Relaxed structures from a DFT study of CH2N(CH2)NH2 adsorbed on Cu(111)

They can include metastable forms and reference structures, such as a clean host or a free molecule. Learned potentials proposed many of the starting structures, and made any amorphous part.

A slab (C2Cu64H6N2), relaxed in rev-vdW-DF2 with the first 32 atoms held:
74
Lattice="10.2041 0 0 -5.102 8.837 0 0 0 22.5" pbc="T T F"
Cu 1.276 0.736 6
Cu 3.826 0.736 6
Cu 6.378 0.736 6
Cu 8.929 0.736 6
Cu 0 2.946 6
Cu 2.551 2.946 6
Cu 5.102 2.946 6
Cu 7.653 2.946 6
Cu -1.276 5.155 6
Cu 1.275 5.155 6
Cu 3.826 5.155 6
Cu 6.378 5.155 6
Cu -2.551 7.364 6
Cu 0 7.364 6
Cu 2.551 7.364 6
Cu 5.102 7.364 6
Cu 0 0 8.083
Cu 2.551 0 8.083
Cu 5.102 0 8.083
Cu 7.653 0 8.083
Cu -1.276 2.209 8.083
Cu 1.275 2.209 8.083
Cu 3.826 2.209 8.083
Cu 6.378 2.209 8.083
Cu -2.551 4.418 8.083
Cu 0 4.418 8.083
Cu 2.551 4.418 8.083
Cu 5.102 4.418 8.083
Cu -3.827 6.628 8.083
Cu -1.276 6.628 8.083
Cu 1.276 6.628 8.083
Cu 3.826 6.628 8.083
Cu -0.028 1.493 10.144
Cu 7.622 1.491 10.142
Cu -1.302 3.703 10.137
Cu -2.583 5.907 10.138
Cu -0.025 5.906 10.145
Cu -3.852 8.115 10.14
Cu -1.305 8.12 10.138
Cu 1.244 8.113 10.137
Cu 3.796 8.115 10.144
Cu 2.518 1.505 10.153
Cu 5.069 1.512 10.158
Cu 1.261 3.69 10.158
Cu 6.327 3.692 10.158
Cu 2.537 5.899 10.158
Cu 5.058 5.904 10.152
Cu 3.785 3.706 10.267
Cu 1.219 0.73 12.195
Cu 3.787 0.726 12.171
Cu 6.357 0.732 12.191
Cu 8.891 0.758 12.215
Cu -0.062 2.961 12.199
Cu 7.646 2.966 12.191
Cu -1.309 5.178 12.211
Cu 1.229 5.182 12.177
Cu 6.367 5.194 12.171
Cu -2.582 7.382 12.209
Cu -0.037 7.382 12.211
Cu 2.507 7.411 12.199
Cu 5.08 7.416 12.195
Cu 2.44 2.9 12.331
Cu 5.126 2.932 12.282
Cu 3.811 5.274 12.331
C 2.542 3.015 14.407
N 4.902 3.062 14.402
C 3.762 5.129 14.407
N 3.701 3.755 14.741
H 2.581 2 14.821
H 4.862 2.126 14.821
H 1.652 3.546 14.759
H 5.693 3.565 14.821
H 2.858 5.635 14.759
H 4.661 5.603 14.82

A slab (C2Cu64H6N2), relaxed in rev-vdW-DF2 with the first 32 atoms held:
74
Lattice="10.2041 0 0 -5.102 8.837 0 0 0 22.5" pbc="T T F"
Cu 1.276 0.736 6
Cu 3.826 0.736 6
Cu 6.378 0.736 6
Cu 8.929 0.736 6
Cu 0 2.946 6
Cu 2.551 2.946 6
Cu 5.102 2.946 6
Cu 7.653 2.946 6
Cu -1.276 5.155 6
Cu 1.275 5.155 6
Cu 3.826 5.155 6
Cu 6.378 5.155 6
Cu -2.551 7.364 6
Cu 0 7.364 6
Cu 2.551 7.364 6
Cu 5.102 7.364 6
Cu 0 0 8.083
Cu 2.551 0 8.083
Cu 5.102 0 8.083
Cu 7.653 0 8.083
Cu -1.276 2.209 8.083
Cu 1.275 2.209 8.083
Cu 3.826 2.209 8.083
Cu 6.378 2.209 8.083
Cu -2.551 4.418 8.083
Cu 0 4.418 8.083
Cu 2.551 4.418 8.083
Cu 5.102 4.418 8.083
Cu -3.827 6.628 8.083
Cu -1.276 6.628 8.083
Cu 1.276 6.628 8.083
Cu 3.826 6.628 8.083
Cu -0.035 1.489 10.127
Cu 2.517 1.492 10.15
Cu 5.073 1.49 10.147
Cu 1.244 3.704 10.127
Cu 3.796 3.703 10.143
Cu 2.515 5.91 10.146
Cu 5.069 5.91 10.141
Cu -3.86 8.116 10.143
Cu -1.305 8.117 10.147
Cu 1.249 8.116 10.143
Cu 3.792 8.122 10.145
Cu 7.621 1.504 10.162
Cu -1.335 3.716 10.227
Cu 6.359 3.689 10.166
Cu -2.566 5.903 10.167
Cu -0.044 5.903 10.162
Cu 0.009 2.94 12.142
Cu 6.326 0.733 12.2
Cu 8.904 0.744 12.199
Cu 1.238 0.752 12.214
Cu 3.783 0.761 12.216
Cu 2.518 2.969 12.214
Cu 5.037 2.959 12.194
Cu 1.256 5.171 12.199
Cu 3.788 5.178 12.213
Cu 6.323 5.186 12.164
Cu -2.595 7.412 12.194
Cu -0.023 7.409 12.2
Cu 2.518 7.383 12.21
Cu 5.062 7.386 12.213
Cu 7.571 2.9 12.352
Cu -1.276 5.245 12.354
C 7.529 3.082 14.483
C -1.445 5.182 14.485
H -0.421 2.205 14.632
H 0.422 3.645 14.64
H 6.605 3.63 14.684
H -2.373 5.721 14.691
N -1.549 3.832 14.792
H 7.549 2.086 14.929
H -0.563 5.649 14.929
N -0.379 3.146 15.06
